Relaxed point defects in GeAlTe (P-3m1)

Each is one defect in a periodic cell, named by the atoms that it adds and removes. Nearby atoms may have rearranged, and its site needn't be the most stable one. Unless it was free, the lattice is the bulk crystal's, which may come from another functional.

One Al vacancy (Al17Ge18Te18, charge -1), relaxed in r2SCAN+rVV10:
53
Lattice="-12.1103 0 0 -6.0551 -10.4878 0 -6.0551 3.4959 11.9316" pbc="T T T"
Ge -14.017 -8.18 0.305
Ge -10.039 -1.241 0.32
Ge -12.091 -4.684 0.438
Ge -6.038 -1.178 0.442
Ge -5.79 -8.303 0.471
Ge -10.025 -8.17 0.512
Ge -8.049 -4.689 0.496
Ge -3.992 -4.669 0.493
Ge -1.991 -1.216 0.512
Al -14.346 -8.081 2.724
Al -10.242 -0.994 2.747
Al -12.192 -4.611 2.9
Al -6.145 -1.111 2.908
Al -10.179 -8.172 2.987
Al -16.318 -4.625 2.961
Al -8.117 -4.579 2.968
Al -14.236 -1.037 2.981
Te -16.858 -8.88 3.121
Te -12.389 -9.244 4.108
Te -14.233 -5.806 4.121
Te -12.163 -2.242 4.124
Te -8.265 -2.136 4.101
Te -10.189 -5.769 4.157
Te -6.185 -5.681 4.219
Te -4.134 -2.277 4.161
Te -2.22 1.188 4.272
Te -18.083 -8.217 7.744
Te -7.952 -4.688 7.737
Te -3.976 2.225 7.74
Te -12.04 -4.704 7.788
Te -14.022 -1.272 7.849
Te -10.066 -1.202 7.834
Te -5.968 -1.228 7.76
Te -14.086 -8.165 7.85
Te -15.998 -4.729 7.86
Al -9.982 -5.895 8.932
Al -18.068 -5.886 9.033
Al -8.008 -2.355 9.035
Al -14.046 1.107 9.025
Al -6.011 1.103 9.047
Al -16.088 -2.377 9.102
Al -10.05 1.139 9.106
Al -13.984 -5.851 9.203
Al -12.027 -2.433 9.187
Ge -22.024 -5.924 11.364
Ge -18.037 -5.856 11.489
Ge -20.157 -2.322 11.49
Ge -18.157 1.134 11.502
Ge -14.055 1.103 11.481
Ge -16.109 -2.351 11.562
Ge -10.067 1.156 11.559
Ge -14.006 -5.852 11.702
Ge -12.05 -2.401 11.685

One Al vacancy (Al17Ge18Te18, charge -3), relaxed in r2SCAN+rVV10:
53
Lattice="-12.1103 0 0 -6.0551 -10.4878 0 -6.0551 3.4959 11.9316" pbc="T T T"
Ge -14.145 -8.172 0.408
Ge -10.089 -8.203 0.413
Ge -12.087 -4.651 0.395
Ge -8.027 -4.68 0.423
Ge -4.055 -4.679 0.422
Ge -6.068 -1.17 0.384
Ge -10.088 -1.114 0.41
Ge -2.047 -1.142 0.41
Ge -6.084 -8.184 0.825
Al -14.234 -8.186 2.876
Al -10.054 -8.209 2.885
Al -16.257 -4.683 2.892
Al -7.995 -4.687 2.896
Al -12.117 -4.62 2.851
Al -6.089 -1.146 2.854
Al -14.172 -1.031 2.881
Al -10.112 -1 2.88
Te -16.262 -9.203 4.055
Te -18.181 -5.821 4.146
Te -14.141 -5.794 4.076
Te -10.112 -5.812 4.08
Te -16.169 -2.308 4.073
Te -12.137 -2.274 4.076
Te -8.126 -2.295 4.071
Te -14.155 1.209 4.135
Te -6.106 1.195 4.088
Te -18.137 -8.201 7.756
Te -14.101 -8.196 7.768
Te -10.063 -8.181 7.781
Te -16.118 -4.689 7.76
Te -12.086 -4.7 7.758
Te -8.053 -4.681 7.766
Te -14.088 -1.216 7.792
Te -10.059 -1.215 7.781
Te -6.013 -1.191 7.814
Al -18.145 -5.856 9.03
Al -10.069 1.13 9.049
Al -14.111 -5.855 9.078
Al -10.073 -5.839 9.09
Al -16.104 -2.372 9.082
Al -12.077 -2.382 9.103
Al -8.047 -2.36 9.076
Al -14.104 1.134 9.057
Al -6.03 1.163 9.075
Ge -18.177 -5.817 11.483
Ge -14.073 -5.793 11.521
Ge -22.281 -5.742 11.529
Ge -16.112 -2.351 11.538
Ge -12.082 -2.439 11.55
Ge -20.174 -2.324 11.531
Ge -10.092 1.149 11.502
Ge -18.165 1.201 11.529
Ge -14.151 1.155 11.512

One Al vacancy (Al17Ge18Te18, charge -2, atomic moments summing to 0.5 μB), loosely relaxed in r2SCAN+rVV10:
53
Lattice="-12.1103 0 0 -6.0551 -10.4878 0 -6.0551 3.4959 11.9316" pbc="T T T"
Ge -14.081 -8.169 0.369
Ge -12.092 -4.663 0.411
Ge -10.069 -1.183 0.378
Ge -6.058 -1.173 0.41
Ge -10.069 -8.188 0.461
Ge -8.046 -4.674 0.455
Ge -4.022 -4.67 0.455
Ge -2.025 -1.177 0.458
Ge -5.956 -8.227 0.645
Al -14.258 -8.14 2.82
Al -10.151 -1.023 2.833
Al -10.115 -8.198 2.939
Al -16.279 -4.663 2.924
Al -12.144 -4.615 2.871
Al -8.056 -4.631 2.927
Al -6.106 -1.134 2.881
Al -14.193 -1.029 2.931
Te -16.562 -9.041 3.567
Te -14.171 -5.793 4.098
Te -10.142 -5.797 4.11
Te -16.193 -2.3 4.107
Te -12.147 -2.267 4.102
Te -8.169 -2.227 4.107
Te -6.203 1.204 4.121
Te -18.241 -5.759 4.167
Te -14.239 1.202 4.21
Te -18.111 -8.208 7.741
Te -14.097 -8.188 7.796
Te -10.046 -8.207 7.776
Te -16.063 -4.707 7.796
Te -12.07 -4.701 7.777
Te -8.012 -4.697 7.771
Te -14.057 -1.242 7.816
Te -10.061 -1.206 7.803
Te -5.988 -1.21 7.783
Al -18.102 -5.875 9.029
Al -10.045 -5.859 9.042
Al -14.072 1.122 9.037
Al -14.06 -5.858 9.127
Al -16.096 -2.377 9.088
Al -12.055 -2.404 9.138
Al -8.025 -2.358 9.052
Al -10.063 1.135 9.073
Al -6.021 1.133 9.057
Ge -22.165 -5.826 11.483
Ge -18.117 -5.834 11.483
Ge -16.114 -2.351 11.548
Ge -20.166 -2.321 11.506
Ge -14.111 1.136 11.491
Ge -18.166 1.172 11.512
Ge -10.084 1.154 11.528
Ge -14.063 -5.826 11.598
Ge -12.073 -2.394 11.609

One Ge vacancy (Al18Ge17Te18, charge +2), relaxed in r2SCAN+rVV10:
53
Lattice="-12.1103 0 0 -6.0551 -10.4878 0 -6.0551 3.4959 11.9316" pbc="T T T"
Ge -7.9 -9.182 0.027
Ge -14.063 -8.057 0.444
Ge -3.965 -4.614 0.428
Ge -12.144 -4.651 0.454
Ge -8.162 -4.596 0.454
Ge -10.058 -1.282 0.457
Ge -6.025 -1.148 0.484
Ge -10.106 -8.098 0.551
Ge -1.966 -1.166 0.553
Al -6.559 -8.377 2.271
Al -14.267 -8.122 2.886
Al -16.244 -4.703 2.875
Al -12.232 -4.67 2.925
Al -8.212 -4.587 2.91
Al -10.153 -1.238 2.908
Al -10.292 -8.13 3.012
Al -14.239 -1.261 3.013
Al -6.124 -1.144 2.954
Te -16.509 -9.252 3.705
Te -6.225 -6.073 3.73
Te -2.179 1.137 4.138
Te -14.26 -5.827 4.204
Te -10.202 -5.77 4.213
Te -16.296 -2.422 4.227
Te -12.166 -2.359 4.225
Te -8.141 -2.299 4.221
Te -6.274 1.18 4.236
Te -18.07 -8.162 7.71
Te -7.906 -4.686 7.683
Te -14.091 -1.206 7.721
Te -5.981 -1.185 7.749
Te -10.004 -1.1 7.71
Te -3.975 2.253 7.703
Te -14.032 -8.023 7.974
Te -15.926 -4.728 7.995
Te -11.979 -4.684 7.977
Al -9.87 -5.918 8.939
Al -8.021 -2.347 8.947
Al -14.036 1.144 8.942
Al -18.067 -5.862 9.035
Al -12.026 -2.25 8.969
Al -5.985 1.129 9.048
Al -10.029 1.2 9.041
Al -16.104 -2.328 9.063
Al -13.923 -5.766 9.439
Ge -21.714 -6.113 11.392
Ge -20.172 -2.287 11.405
Ge -12.138 -1.847 11.407
Ge -14.027 1.214 11.413
Ge -18.12 -5.84 11.5
Ge -16.19 -2.306 11.521
Ge -18.165 1.159 11.506
Ge -10.064 1.265 11.504

One Ge vacancy (Al18Ge17Te18, charge -2), relaxed in r2SCAN+rVV10:
53
Lattice="-12.1103 0 0 -6.0551 -10.4878 0 -6.0551 3.4959 11.9316" pbc="T T T"
Ge -14.029 -8.177 0.35
Ge -10.029 -1.203 0.349
Ge -12.083 -4.669 0.467
Ge -8.026 -4.659 0.496
Ge -4.004 -4.648 0.498
Ge -6.049 -1.165 0.467
Ge -2.022 -1.195 0.548
Ge -10.032 -8.18 0.551
Al -5.797 -8.293 0.67
Al -14.335 -8.103 2.772
Al -10.221 -1.031 2.781
Al -12.195 -4.625 2.927
Al -6.15 -1.121 2.936
Al -10.182 -8.182 3.025
Al -16.312 -4.638 2.957
Al -8.124 -4.579 2.962
Al -14.254 -1.07 3.017
Te -16.807 -8.942 3.255
Te -6.189 -5.762 4.146
Te -12.381 -9.261 4.159
Te -14.237 -5.812 4.151
Te -10.188 -5.77 4.187
Te -16.271 -2.314 4.205
Te -12.166 -2.265 4.155
Te -8.249 -2.168 4.152
Te -14.354 1.149 4.33
Te -18.081 -8.198 7.77
Te -20.059 -4.676 7.772
Te -18.069 -1.203 7.824
Te -3.983 2.25 7.79
Te -14.084 -8.14 7.905
Te -15.992 -4.719 7.916
Te -12.039 -4.692 7.877
Te -14.008 -1.264 7.903
Te -10.063 -1.191 7.876
Al -9.965 -5.882 9.026
Al -18.07 -5.871 9.079
Al -8.004 -2.345 9.081
Al -14.045 1.126 9.055
Al -6.012 1.131 9.11
Al -10.051 1.153 9.139
Al -16.078 -2.368 9.156
Al -13.992 -5.839 9.314
Al -12.019 -2.411 9.283
Ge -22.073 -5.864 11.441
Ge -18.054 -5.832 11.533
Ge -20.153 -2.313 11.535
Ge -14.073 1.125 11.505
Ge -16.095 -2.347 11.615
Ge -18.162 1.165 11.564
Ge -10.073 1.168 11.589
Ge -13.988 -5.821 11.799
Ge -12.047 -2.436 11.76

One Ge vacancy (Al18Ge17Te18, charge -4), loosely relaxed in r2SCAN+rVV10:
53
Lattice="-12.1103 0 0 -6.0551 -10.4878 0 -6.0551 3.4959 11.9316" pbc="T T T"
Ge -10.188 -8.185 0.31
Ge -2.104 -1.242 0.326
Ge -12.135 -4.678 0.449
Ge -4.089 -4.704 0.527
Ge -8.1 -4.645 0.499
Ge -10.086 -1.198 0.548
Ge -6.079 -1.164 0.506
Al -6.316 -8.328 0.618
Ge -14.169 -8.214 0.582
Al -9.977 -8.099 2.732
Al -14.052 -1.021 2.752
Al -12.085 -4.592 2.908
Al -14.07 -8.137 3.034
Al -16.153 -4.568 2.999
Al -7.965 -4.586 2.962
Al -6.012 -1.108 2.962
Al -10.045 -1.005 2.998
Te -7.527 -8.949 3.243
Te -10.052 -5.799 4.11
Te -12.116 -2.228 4.147
Te -16.067 -9.215 4.225
Te -11.913 -9.244 4.186
Te -14.077 -5.738 4.216
Te -8.054 -2.229 4.22
Te -16.008 -2.134 4.182
Te -18.114 -5.609 4.287
Te -18.114 -8.25 7.577
Te -10.183 -8.214 7.713
Te -8.162 -4.603 7.706
Te -8.11 2.233 7.827
Te -16.305 -4.708 7.91
Te -6.088 -1.207 7.886
Te -12.069 -4.773 7.995
Te -10.169 -1.289 7.95
Te -14.095 -1.064 8.056
Al -14.214 -5.824 8.984
Al -10.178 1.113 9.049
Al -16.107 -2.375 9.066
Al -8.095 -2.41 9.149
Al -6.05 1.148 9.087
Al -18.764 -6.209 9.153
Al -14.117 1.693 9.192
Al -12.205 -2.495 9.266
Al -21.522 -6.284 9.426
Ge -14.261 -5.909 11.411
Ge -18.27 -5.843 11.513
Ge -16.157 -2.318 11.526
Ge -10.184 1.087 11.514
Ge -18.157 1.161 11.543
Ge -20.223 -2.388 11.617
Ge -14.136 1.169 11.579
Ge -22.31 -5.824 11.739
Ge -12.166 -2.462 11.769

One Ge vacancy (Al18Ge17Te18, charge +1, atomic moments summing to 0.5 μB), relaxed in r2SCAN+rVV10:
53
Lattice="-12.1103 0 0 -6.0551 -10.4878 0 -6.0551 3.4959 11.9316" pbc="T T T"
Ge -7.828 -9.159 0.042
Ge -14.063 -8.133 0.404
Ge -8.162 -4.574 0.432
Ge -3.993 -4.611 0.409
Ge -10.081 -1.286 0.438
Ge -10.057 -8.102 0.532
Ge -12.166 -4.682 0.457
Ge -1.973 -1.153 0.532
Ge -6.042 -1.139 0.484
Al -6.521 -8.373 2.242
Al -14.254 -8.142 2.842
Al -16.238 -4.706 2.852
Al -12.235 -4.686 2.923
Al -8.208 -4.591 2.886
Al -10.159 -1.242 2.884
Al -6.13 -1.155 2.947
Al -10.265 -8.134 2.986
Al -14.243 -1.258 2.987
Te -16.492 -9.256 3.706
Te -6.218 -6.073 3.724
Te -2.159 1.134 4.122
Te -14.265 -5.853 4.187
Te -10.194 -5.775 4.203
Te -16.292 -2.424 4.218
Te -12.174 -2.364 4.206
Te -8.15 -2.305 4.217
Te -6.253 1.178 4.214
Te -10.038 -8.225 7.705
Te -18.065 -8.139 7.712
Te -20.015 -4.683 7.718
Te -14.087 -1.183 7.744
Te -9.998 -1.092 7.738
Te -5.982 -1.177 7.763
Te -11.976 -4.663 7.908
Te -14.029 -8.004 8.003
Te -15.906 -4.716 8.013
Al -9.898 -5.906 8.962
Al -12.027 -2.257 8.991
Al -8.017 -2.342 8.981
Al -14.036 1.176 8.955
Al -18.049 -5.85 9.066
Al -16.1 -2.313 9.081
Al -5.982 1.135 9.068
Al -10.034 1.218 9.064
Al -13.871 -5.727 9.447
Ge -21.878 -6.08 11.402
Ge -20.197 -2.329 11.436
Ge -12.168 -1.957 11.432
Ge -14.06 1.237 11.42
Ge -18.076 -5.827 11.527
Ge -16.188 -2.298 11.537
Ge -18.178 1.129 11.524
Ge -10.077 1.264 11.524

One Te vacancy (Al18Ge18Te17, charge -2), loosely relaxed in r2SCAN+rVV10:
53
Lattice="-12.1103 0 0 -6.0551 -10.4878 0 -6.0551 3.4959 11.9316" pbc="T T T"
Ge -8.035 -4.578 0.335
Ge -10 -1.178 0.329
Ge -14.124 -8.162 0.43
Ge -6.059 -8.155 0.392
Ge -10.094 -8.121 0.417
Ge -4.042 -4.651 0.423
Ge -12.09 -4.649 0.391
Ge -1.987 -1.179 0.41
Ge -5.979 -1.123 0.551
Al -18.188 -8.133 2.842
Al -12.118 -4.623 2.847
Al -8.064 -4.596 2.807
Al -10.066 -1.141 2.794
Al -14.146 -8.129 2.88
Al -10.11 -8.114 2.875
Al -16.172 -4.631 2.881
Al -14.134 -1.139 2.869
Al -6.02 -1.107 2.978
Te -18.202 -5.807 4.143
Te -14.141 -5.782 4.144
Te -10.084 -5.758 4.116
Te -12.089 -2.284 4.113
Te -10.124 1.183 4.122
Te -12.128 -9.235 4.219
Te -16.117 -2.315 4.218
Te -8.087 -2.288 4.156
Te -14.142 1.206 4.152
Te -12.216 -4.777 7.792
Te -8.116 -4.668 7.807
Te -10.078 -1.285 7.777
Te -6.042 -1.203 7.806
Te -14.075 -1.098 7.839
Te -16.331 -4.855 7.903
Te -8.299 2.197 7.895
Te -15.998 2.261 7.866
Al -10.129 -5.879 9.006
Al -16.099 -2.385 9.007
Al -12.138 -2.4 8.995
Al -6.048 1.176 9.002
Al -13.236 1.624 9.021
Al -18.493 -6.275 9.084
Al -14.24 -5.932 9.064
Al -8.067 -2.363 9.071
Al -10.612 1.03 9.065
Ge -13.956 1.259 11.403
Ge -22.194 -5.808 11.479
Ge -18.151 -5.818 11.514
Ge -14.139 -5.824 11.523
Ge -20.178 -2.323 11.531
Ge -16.11 -2.296 11.479
Ge -12.093 -2.325 11.47
Ge -18.121 1.184 11.474
Ge -10.079 1.184 11.505

One Te vacancy (Al18Ge18Te17, charge -1, atomic moments summing to 0.4 μB), relaxed in r2SCAN+rVV10:
53
Lattice="-12.1103 0 0 -6.0551 -10.4878 0 -6.0551 3.4959 11.9316" pbc="T T T"
Ge -14.132 -8.165 0.409
Ge -6.062 -8.164 0.401
Ge -10.101 -8.147 0.398
Ge -12.099 -4.657 0.387
Ge -4.047 -4.664 0.41
Ge -8.047 -4.615 0.359
Ge -10.038 -1.173 0.352
Ge -2.014 -1.177 0.388
Ge -6.031 -1.148 0.581
Al -18.188 -8.138 2.849
Al -12.123 -4.629 2.843
Al -8.072 -4.612 2.832
Al -10.077 -1.145 2.817
Al -14.149 -8.136 2.867
Al -10.119 -8.132 2.863
Al -16.174 -4.641 2.874
Al -14.156 -1.149 2.854
Al -6.044 -1.118 3.012
Te -18.197 -5.813 4.145
Te -14.143 -5.793 4.129
Te -10.1 -5.781 4.106
Te -12.112 -2.286 4.101
Te -14.148 1.193 4.132
Te -10.123 1.183 4.121
Te -12.138 -9.234 4.214
Te -16.126 -2.33 4.21
Te -8.107 -2.305 4.176
Te -12.173 -4.746 7.757
Te -8.063 -4.701 7.811
Te -10.085 -1.208 7.803
Te -6.027 -1.195 7.78
Te -14.031 -1.058 7.845
Te -16.276 -4.823 7.867
Te -8.245 2.236 7.872
Te -15.961 2.291 7.851
Al -14.188 -5.894 9.05
Al -10.113 -5.848 9.014
Al -12.108 -2.397 9.013
Al -16.094 -2.35 9.016
Al -6.016 1.162 9.012
Al -13.413 1.548 9.033
Al -18.36 -6.237 9.077
Al -8.054 -2.355 9.054
Al -10.515 1.143 9.072
Ge -18.164 -5.859 11.53
Ge -22.206 -5.813 11.481
Ge -14.134 -5.824 11.507
Ge -20.179 -2.325 11.512
Ge -16.124 -2.311 11.482
Ge -12.101 -2.341 11.481
Ge -18.141 1.174 11.477
Ge -14.013 1.228 11.452
Ge -10.129 1.187 11.536

One interstitial Al atom (Al19Ge18Te18, charge +1), relaxed in r2SCAN+rVV10:
55
Lattice="-12.1103 0 0 -6.0551 -10.4878 0 -6.0551 3.4959 11.9316" pbc="T T T"
Ge -6.074 -8.021 0.405
Ge -8.08 -4.656 0.444
Ge -4.011 -4.664 0.447
Ge -10 -1.243 0.421
Ge -2.12 -1.226 0.415
Ge -6.05 -1.142 0.446
Ge -14.113 -8.15 0.455
Ge -10.127 -8.137 0.459
Ge -12.113 -4.706 0.454
Al -12.121 0.027 1.264
Al -18.203 -8.168 2.919
Al -14.143 -8.131 2.914
Al -10.134 -8.127 2.92
Al -12.131 -4.669 2.914
Al -16.166 -4.634 2.905
Al -8.087 -4.627 2.905
Al -14.099 -1.116 2.921
Al -10.155 -1.144 2.929
Al -6.074 -1.146 2.907
Te -18.187 -5.798 4.153
Te -14.161 -5.802 4.182
Te -10.101 -5.793 4.179
Te -12.141 -2.357 4.202
Te -16.164 -2.299 4.152
Te -8.096 -2.295 4.167
Te -14.19 1.212 4.206
Te -10.098 1.204 4.183
Te -6.088 1.187 4.181
Te -18.136 -8.163 7.724
Te -14.103 -1.201 7.741
Te -10.046 -1.203 7.719
Te -14.098 -8.192 7.804
Te -10.064 -8.189 7.805
Te -16.115 -4.683 7.786
Te -12.085 -4.7 7.813
Te -8.049 -4.694 7.792
Te -6.026 -1.194 7.788
Al -18.137 -5.851 9.045
Al -8.055 -2.351 9.042
Al -16.115 -2.346 9.047
Al -12.074 -2.322 9
Al -14.067 1.131 9.002
Al -10.102 1.122 8.994
Al -14.113 -5.855 9.053
Al -10.066 -5.857 9.06
Al -6.029 1.135 9.056
Ge -22.177 -5.812 11.526
Ge -18.166 -5.815 11.504
Ge -14.174 -5.799 11.515
Ge -20.182 -2.336 11.501
Ge -16.133 -2.321 11.507
Ge -12.089 -2.197 11.459
Ge -18.167 1.118 11.522
Ge -14.023 1.137 11.462
Ge -10.196 1.11 11.453

One interstitial Al atom (Al19Ge18Te18, charge +3), loosely relaxed in r2SCAN+rVV10:
55
Lattice="-12.1103 0 0 -6.0551 -10.4878 0 -6.0551 3.4959 11.9316" pbc="T T T"
Ge -14.14 -8.165 0.149
Ge -10.123 -8.162 0.423
Ge -6.03 -8.162 0.433
Ge -12.129 -4.704 0.441
Ge -8.082 -4.674 0.422
Ge -4.036 -4.696 0.445
Ge -10.068 -1.163 0.436
Ge -6.078 -1.175 0.427
Ge -2.011 -1.178 0.379
Al -14.173 -8.14 2.543
Al -14.148 -1.15 2.838
Al -10.027 -8.056 2.886
Al -18.261 -8.049 2.896
Al -16.285 -4.622 2.904
Al -12.026 -4.636 2.9
Al -8.106 -4.643 2.892
Al -10.069 -1.266 2.898
Al -6.105 -1.287 2.89
Te -12.207 -9.27 4.01
Te -16.108 -9.267 4.068
Te -14.16 -5.899 4.073
Te -18.23 -5.782 4.238
Te -10.092 -5.798 4.239
Te -16.148 -2.302 4.185
Te -12.152 -2.304 4.163
Te -8.093 -2.344 4.248
Te -14.149 1.171 4.168
Al -14.132 -8.163 5.553
Te -18.14 -8.201 7.728
Te -10.061 -8.209 7.716
Te -16.121 -4.681 7.746
Te -12.098 -4.669 7.728
Te -10.077 -1.181 7.717
Te -6.013 -1.187 7.722
Te -8.048 -4.696 7.812
Te -14.097 -1.203 7.804
Te -8.036 2.316 8.169
Al -18.119 -5.878 9.017
Al -10.106 -5.876 8.993
Al -16.135 -2.35 9.043
Al -12.067 -2.351 9.045
Al -8.053 -2.315 8.993
Al -14.106 1.145 9.032
Al -14.107 -5.622 9.128
Al -10.243 1.043 9.121
Al -5.837 1.028 9.128
Ge -22.245 -5.864 11.449
Ge -20.193 -2.282 11.45
Ge -18.129 -5.869 11.472
Ge -16.158 -2.333 11.522
Ge -12.108 -2.333 11.527
Ge -14.129 1.156 11.511
Ge -14.126 -5.802 11.58
Ge -18.127 1.136 11.578
Ge -10.107 1.143 11.57

One interstitial Al atom (Al19Ge18Te18, charge -1), loosely relaxed in r2SCAN+rVV10:
55
Lattice="-12.1103 0 0 -6.0551 -10.4878 0 -6.0551 3.4959 11.9316" pbc="T T T"
Ge -1.991 -1.143 0.273
Ge -14.116 -8.128 0.456
Ge -10.093 -8.09 0.464
Ge -12.108 -4.64 0.468
Ge -8.042 -4.619 0.459
Ge -4.002 -4.649 0.544
Ge -10.069 -1.145 0.456
Ge -6.067 -1.118 0.465
Ge -6.028 -8.133 0.553
Al -14.258 -2.768 2.185
Al -12.783 -0.167 2.172
Al -14.107 -8.127 2.921
Al -10.059 -8.081 2.925
Al -12.267 -4.588 2.906
Al -8.115 -4.575 2.926
Al -6.064 -1.147 2.927
Al -10.209 -1.023 2.895
Al -18.156 -8.072 3.024
Al -16.155 -4.65 3.015
Te -12.205 -2.234 4.144
Te -14.146 1.188 4.147
Te -16.099 -9.226 4.249
Te -10.15 -5.733 4.15
Te -16.158 -2.269 4.15
Te -8.139 -2.224 4.163
Te -6.026 1.211 4.166
Te -14.156 -5.864 4.269
Te -18.242 -5.726 4.255
Te -18.098 -8.141 7.79
Te -10.008 -8.131 7.788
Te -16.085 -4.667 7.807
Te -12.05 -4.655 7.804
Te -8.026 -4.661 7.839
Te -14.07 -1.158 7.774
Te -10.047 -1.18 7.804
Te -6.001 -1.202 7.785
Te -14.072 -8.173 7.885
Al -5.943 1.132 9.036
Al -18.109 -5.818 9.092
Al -14.062 -5.796 9.089
Al -10.054 -5.813 9.114
Al -16.071 -2.325 9.078
Al -12.088 -2.318 9.109
Al -8.033 -2.318 9.101
Al -10.076 1.138 9.088
Al -14.056 1.169 9.066
Ge -18.141 -5.781 11.548
Ge -14.113 -5.699 11.545
Ge -16.106 -2.266 11.533
Ge -18.087 1.16 11.48
Ge -14.096 1.205 11.52
Ge -10.16 1.154 11.544
Ge -22.193 -5.796 11.574
Ge -20.17 -2.292 11.56
Ge -12.087 -2.305 11.568

One interstitial Al atom (Al19Ge18Te18, charge -3), relaxed in r2SCAN+rVV10:
55
Lattice="-12.1103 0 0 -6.0551 -10.4878 0 -6.0551 3.4959 11.9316" pbc="T T T"
Ge -10.111 -8.17 0.416
Ge -14.111 -8.146 0.385
Ge -6.121 -7.945 0.421
Ge -12.12 -4.663 0.404
Ge -8.04 -4.663 0.373
Ge -4.015 -4.659 0.389
Ge -9.941 -1.314 0.416
Ge -6.047 -1.158 0.39
Ge -2.115 -1.243 0.455
Al -12.066 0.04 1.249
Al -14.125 -8.139 2.839
Al -16.158 -4.639 2.846
Al -8.033 -4.637 2.83
Al -18.201 -8.252 2.886
Al -10.108 -8.153 2.865
Al -12.129 -4.639 2.862
Al -6.063 -1.16 2.851
Al -14.027 -1.106 2.936
Al -10.224 -1.141 2.901
Te -18.15 -5.822 4.118
Te -14.149 -5.812 4.12
Te -10.076 -5.791 4.09
Te -16.167 -2.314 4.116
Te -8.085 -2.304 4.116
Te -6.076 1.177 4.125
Te -14.208 1.215 4.241
Te -10.032 1.212 4.183
Te -12.134 -2.39 4.278
Te -10.017 -8.198 7.594
Te -12.09 -4.598 7.59
Te -14.186 -1.204 7.638
Te -10.018 -1.192 7.65
Te -14.244 -8.235 7.679
Te -18.146 -8.116 7.672
Te -15.978 -4.754 7.982
Te -8.166 -4.736 7.968
Te -6.034 -1.019 7.974
Al -12.098 -2.263 8.865
Al -14.061 1.124 8.886
Al -18.147 -5.784 9.007
Al -16.163 -2.358 9.028
Al -8.016 -2.359 9
Al -10.204 1.082 8.97
Al -6.061 1.766 9.137
Al -10.777 -6.227 9.207
Al -13.601 -6.148 9.157
Ge -12.057 -2.148 11.304
Ge -13.946 1.096 11.327
Ge -10.189 1.11 11.422
Ge -22.222 -5.836 11.536
Ge -18.153 -5.828 11.469
Ge -14.124 -5.835 11.542
Ge -20.175 -2.309 11.462
Ge -16.123 -2.322 11.499
Ge -18.154 1.18 11.517

One interstitial Al atom (Al19Ge18Te18, charge +2, atomic moments summing to 0.5 μB), relaxed in r2SCAN+rVV10:
55
Lattice="-12.1103 0 0 -6.0551 -10.4878 0 -6.0551 3.4959 11.9316" pbc="T T T"
Ge -14.14 -8.168 0.209
Ge -10.122 -8.152 0.43
Ge -6.041 -8.144 0.431
Ge -12.105 -4.704 0.422
Ge -8.076 -4.674 0.403
Ge -4.049 -4.693 0.434
Ge -10.057 -1.175 0.42
Ge -6.083 -1.176 0.43
Ge -2.008 -1.175 0.379
Al -14.171 -8.142 2.616
Al -14.151 -1.151 2.838
Al -18.253 -8.068 2.88
Al -10.066 -8.067 2.884
Al -16.263 -4.626 2.882
Al -12.045 -4.626 2.866
Al -8.1 -4.647 2.875
Al -10.088 -1.251 2.865
Al -6.116 -1.246 2.884
Te -14.154 -5.838 4.043
Te -10.102 1.184 4.039
Te -12.19 -9.283 4.052
Te -12.147 -2.305 4.143
Te -14.162 1.178 4.145
Te -18.221 -5.787 4.214
Te -10.1 -5.785 4.209
Te -16.165 -2.3 4.157
Te -8.108 -2.344 4.214
Al -14.195 -8.129 5.654
Te -18.115 -8.196 7.726
Te -10.058 -8.21 7.723
Te -16.112 -4.704 7.742
Te -12.092 -4.686 7.731
Te -10.061 -1.182 7.724
Te -6.016 -1.191 7.734
Te -8.049 -4.698 7.812
Te -14.097 -1.204 7.753
Te -8.014 2.299 8.327
Al -18.12 -5.874 9.027
Al -10.099 -5.877 9.012
Al -16.118 -2.361 9.018
Al -12.076 -2.349 9.018
Al -8.05 -2.325 9.015
Al -14.089 1.136 9.007
Al -14.102 -5.633 9.147
Al -10.234 1.04 9.143
Al -5.822 1.019 9.151
Ge -22.243 -5.856 11.468
Ge -18.135 -5.861 11.483
Ge -20.19 -2.291 11.469
Ge -16.142 -2.339 11.489
Ge -12.108 -2.332 11.492
Ge -14.12 1.153 11.479
Ge -14.13 -5.792 11.585
Ge -18.118 1.133 11.579
Ge -10.112 1.146 11.579

One interstitial Al atom (Al19Ge18Te18, charge -2, atomic moments summing to 0.4 μB), relaxed in r2SCAN+rVV10:
55
Lattice="-12.1103 0 0 -6.0551 -10.4878 0 -6.0551 3.4959 11.9316" pbc="T T T"
Ge -10.115 -8.159 0.41
Ge -14.11 -8.147 0.389
Ge -6.098 -7.988 0.418
Ge -12.118 -4.677 0.4
Ge -8.056 -4.66 0.389
Ge -4.012 -4.662 0.4
Ge -9.97 -1.283 0.42
Ge -6.05 -1.151 0.398
Ge -2.11 -1.23 0.433
Al -12.079 0.034 1.227
Al -14.134 -8.136 2.843
Al -8.049 -4.628 2.849
Al -18.204 -8.23 2.899
Al -10.113 -8.142 2.86
Al -16.163 -4.635 2.858
Al -12.127 -4.645 2.855
Al -6.067 -1.16 2.859
Al -14.047 -1.101 2.917
Al -10.203 -1.135 2.909
Te -18.162 -5.813 4.124
Te -14.149 -5.807 4.122
Te -10.088 -5.79 4.101
Te -16.162 -2.305 4.122
Te -8.088 -2.298 4.133
Te -6.078 1.183 4.123
Te -12.139 -2.376 4.239
Te -14.205 1.214 4.223
Te -10.059 1.21 4.18
Te -14.219 -8.239 7.635
Te -9.992 -8.209 7.579
Te -12.084 -4.594 7.585
Te -18.143 -8.138 7.708
Te -14.148 -1.204 7.692
Te -10.033 -1.191 7.694
Te -15.975 -4.758 7.96
Te -8.158 -4.74 7.957
Te -6.033 -1.02 7.96
Al -12.085 -2.305 8.912
Al -14.081 1.136 8.92
Al -18.141 -5.783 8.999
Al -16.164 -2.365 9.014
Al -8.01 -2.366 8.996
Al -10.142 1.113 8.969
Al -13.602 -6.149 9.127
Al -6.047 1.744 9.112
Al -10.765 -6.236 9.181
Ge -12.069 -2.185 11.365
Ge -13.993 1.121 11.375
Ge -10.182 1.116 11.428
Ge -22.207 -5.832 11.509
Ge -18.157 -5.824 11.462
Ge -14.138 -5.823 11.509
Ge -20.178 -2.319 11.458
Ge -16.127 -2.322 11.482
Ge -18.157 1.162 11.495
